Relaxed structures: Fm-3m Al(111) on Pmn21 AgCu2PS4(010)

14 cells of Al(111) on 2 of AgCu2PS4(010), with [2-1-1] along [101]; the film is strained by +1.3% and −4.0% in the plane and +1.4% along its normal. The learned potential PET-MAD placed the film on the substrate, for up to three pairs of terminations. DFT then relaxed up to 6 Å on each side of the interface, with the rest of the substrate held and the rest of the film rigid, and the same atoms of each slab alone.

The interface (Ag12Al84Cu24P12S48), relaxed in r2SCAN+rVV10:
180
Lattice="6.148 7.5813 0 -6.148 7.5813 0 0 0 44.8" pbc="T T F"
S -0.814 2.127 7.021
S -0.813 5.477 7.033
S -0.814 9.708 7.021
S -0.813 13.058 7.033
S 2.015 3.796 7.528
S 2.015 11.377 7.528
Cu -2.886 5.6 7.824
Cu 3.262 5.6 7.824
Cu -2.884 9.573 7.819
Cu 3.264 9.573 7.819
P -0.052 3.799 7.928
P -0.052 11.38 7.928
Ag -0.065 7.596 8.261
Ag 6.083 7.596 8.261
S -3.685 7.587 8.444
S 2.463 7.587 8.444
Ag -3.074 3.795 9.997
S -0.529 3.792 9.989
Ag 3.074 3.795 9.997
S -0.529 11.373 9.989
P -3.097 7.584 10.439
P 3.051 7.584 10.439
S -1.036 7.581 10.633
S 5.112 7.581 10.633
Cu 0.013 1.934 11.162
Cu 0.007 5.644 11.167
Cu 0.013 9.515 11.162
Cu 0.007 13.225 11.167
S -3.873 5.887 11.335
S 2.275 5.887 11.335
S -3.869 9.283 11.335
S 2.279 9.283 11.335
S -0.786 2.115 13.328
S -0.786 5.466 13.328
S -0.786 9.696 13.328
S -0.786 13.048 13.328
Cu -3.043 5.706 13.472
Cu 3.105 5.706 13.472
Cu -3.043 9.456 13.472
Cu 3.105 9.456 13.472
S 2.034 3.791 14.065
S 2.034 11.372 14.065
P -0.024 3.791 14.273
P -0.024 11.372 14.273
Ag -6.136 7.581 14.518
Ag 0.013 7.581 14.518
S -3.637 7.581 14.619
S 2.511 7.581 14.619
S -0.563 3.791 16.274
S -0.563 11.372 16.274
Ag -3.062 3.791 16.375
Ag -3.062 11.372 16.375
P -3.098 7.581 16.621
P 3.05 7.581 16.621
S -1.04 7.581 16.828
S 5.108 7.581 16.828
Cu 0.031 1.916 17.422
Cu 0.031 5.666 17.422
Cu 0.031 9.497 17.422
Cu 0.031 13.247 17.422
S -3.86 5.906 17.566
S 2.288 5.906 17.566
S -3.86 9.257 17.566
S 2.288 9.257 17.566
S -0.711 2.097 19.613
S -0.751 5.418 19.603
Cu -2.933 9.606 19.647
Cu 3.178 9.599 19.648
S -0.696 9.742 19.593
S -0.706 13.062 19.639
Cu -2.994 5.674 19.665
Cu 3.187 5.678 19.656
S 2.091 3.831 20.341
S 2.13 11.417 20.463
P 0.029 3.767 20.606
Ag 0.176 7.574 20.573
S -3.535 7.663 20.598
P 0.043 11.391 20.626
S 2.66 7.627 20.695
Ag -6.009 7.599 20.844
P -3.114 7.248 22.589
Ag -2.88 11.252 22.592
Ag -2.921 3.704 22.72
S -0.444 3.692 22.693
P 3.057 7.536 22.701
S -0.41 11.301 22.696
S -0.994 7.452 22.799
S 5.115 7.514 23.093
S 2.193 5.809 23.491
S -3.714 9.096 23.584
S 2.135 9.104 23.683
Cu -0.124 5.726 24.012
Cu -0.286 9.192 24.067
Cu 0.231 1.805 24.179
Cu -1.08 13.048 24.223
S -3.883 5.12 24.676
Al -2.512 9.147 25.702
Al 1.87 5.895 25.978
Al -0.321 7.491 26.076
Al 2.343 8.584 26.08
Al -1.201 2.092 26.192
Al 1.451 3.187 26.18
Al -0.73 4.779 26.205
Al 4.516 6.968 26.235
Al -2.091 11.812 26.171
Al 0.479 12.917 26.203
Al -2.895 6.529 26.268
Al -5.164 8.066 26.282
Al 0.104 10.21 26.255
Al 2.777 11.208 26.351
Al -0.154 3.354 28.53
Al -2.347 4.995 28.542
Al 0.288 6.071 28.493
Al 2.888 7.142 28.544
Al 0.712 8.773 28.514
Al -4.079 9.32 28.502
Al -1.495 10.379 28.491
Al 2.473 4.439 28.559
Al -4.543 6.609 28.567
Al -1.893 7.723 28.589
Al 5.553 8.233 28.566
Al 3.352 9.826 28.633
Al 1.165 11.495 28.565
Al -1.061 13.104 28.561
Al 0.419 1.912 30.906
Al -1.776 3.537 30.906
Al 0.858 4.62 30.906
Al -3.972 5.161 30.906
Al 3.493 5.703 30.906
Al -1.337 6.245 30.906
Al 1.298 7.327 30.906
Al -3.533 7.869 30.906
Al 3.932 8.411 30.906
Al -0.898 8.952 30.906
Al 1.737 10.035 30.906
Al -3.094 10.577 30.906
Al -0.459 11.66 30.906
Al -0.02 14.367 30.906
Al -1.191 2.093 33.234
Al 1.444 3.176 33.234
Al -0.752 4.8 33.234
Al 1.883 5.884 33.234
Al -2.947 6.425 33.234
Al 4.518 6.967 33.234
Al -0.313 7.508 33.234
Al -5.143 8.05 33.234
Al 2.322 8.591 33.234
Al -2.508 9.133 33.234
Al 0.127 10.216 33.234
Al 2.761 11.299 33.234
Al -2.069 11.84 33.234
Al 0.566 12.923 33.234
Al -0.162 3.317 35.556
Al 2.473 4.4 35.556
Al -2.358 4.942 35.556
Al 0.277 6.025 35.556
Al -4.553 6.566 35.556
Al 2.912 7.108 35.556
Al -1.918 7.649 35.556
Al 5.547 8.191 35.556
Al 0.716 8.732 35.556
Al -4.114 9.274 35.556
Al 3.351 9.815 35.556
Al -1.479 10.357 35.556
Al 1.156 11.44 35.556
Al -1.04 13.064 35.556
Al 0.426 1.848 37.897
Al -1.769 3.473 37.897
Al 0.866 4.556 37.897
Al -3.965 5.098 37.897
Al 3.5 5.639 37.897
Al -1.33 6.181 37.897
Al 1.305 7.264 37.897
Al -3.526 7.805 37.897
Al 3.939 8.347 37.897
Al -0.891 8.888 37.897
Al 1.744 9.971 37.897
Al -3.087 10.513 37.897
Al -0.452 11.596 37.897
Al -0.013 14.303 37.897

The strained slab of Fm-3m Al(111) alone (Al84), relaxed in r2SCAN+rVV10:
84
Lattice="6.148 7.5813 0 -6.148 7.5813 0 0 0 25.6" pbc="T T F"
Al -1.174 2.14 6.973
Al 1.461 3.223 6.973
Al -0.735 4.847 6.973
Al 1.9 5.931 6.973
Al -2.93 6.472 6.973
Al 4.535 7.014 6.973
Al -0.296 7.555 6.973
Al -5.126 8.097 6.973
Al 2.339 8.638 6.973
Al -2.491 9.18 6.973
Al 0.143 10.263 6.973
Al 2.778 11.346 6.973
Al -2.052 11.887 6.973
Al 0.583 12.97 6.973
Al -0.142 3.393 9.314
Al 2.493 4.476 9.314
Al -2.338 5.018 9.314
Al 0.297 6.101 9.314
Al -4.534 6.643 9.314
Al 2.932 7.184 9.314
Al -1.899 7.726 9.314
Al 5.567 8.267 9.314
Al 0.736 8.809 9.314
Al -4.094 9.35 9.314
Al 3.371 9.892 9.314
Al -1.459 10.433 9.314
Al 1.175 11.516 9.314
Al -1.02 13.141 9.314
Al 0.45 1.918 11.636
Al -1.745 3.543 11.636
Al 0.889 4.625 11.636
Al -3.941 5.167 11.636
Al 3.524 5.708 11.636
Al -1.306 6.25 11.636
Al 1.329 7.333 11.636
Al -3.502 7.875 11.636
Al 3.963 8.416 11.636
Al -0.867 8.958 11.636
Al 1.768 10.041 11.636
Al -3.063 10.582 11.636
Al -0.428 11.665 11.636
Al 0.011 14.373 11.636
Al -1.16 2.098 13.964
Al 1.475 3.181 13.964
Al -0.721 4.806 13.964
Al 1.914 5.889 13.964
Al -2.916 6.431 13.964
Al 4.549 6.972 13.964
Al -0.282 7.514 13.964
Al -5.112 8.055 13.964
Al 2.353 8.597 13.964
Al -2.477 9.138 13.964
Al 0.158 10.221 13.964
Al 2.792 11.304 13.964
Al -2.038 11.846 13.964
Al 0.597 12.929 13.964
Al -0.131 3.323 16.287
Al 2.504 4.406 16.287
Al -2.327 4.947 16.287
Al 0.308 6.03 16.287
Al -4.522 6.572 16.287
Al 2.943 7.113 16.287
Al -1.887 7.655 16.287
Al 5.578 8.196 16.287
Al 0.747 8.738 16.287
Al -4.083 9.279 16.287
Al 3.382 9.821 16.287
Al -1.448 10.362 16.287
Al 1.187 11.445 16.287
Al -1.009 13.07 16.287
Al 0.457 1.854 18.627
Al -1.738 3.479 18.627
Al 0.896 4.562 18.627
Al -3.934 5.103 18.627
Al 3.531 5.645 18.627
Al -1.299 6.186 18.627
Al 1.336 7.269 18.627
Al -3.495 7.811 18.627
Al 3.97 8.352 18.627
Al -0.86 8.894 18.627
Al 1.775 9.977 18.627
Al -3.056 10.518 18.627
Al -0.421 11.601 18.627
Al 0.018 14.309 18.627
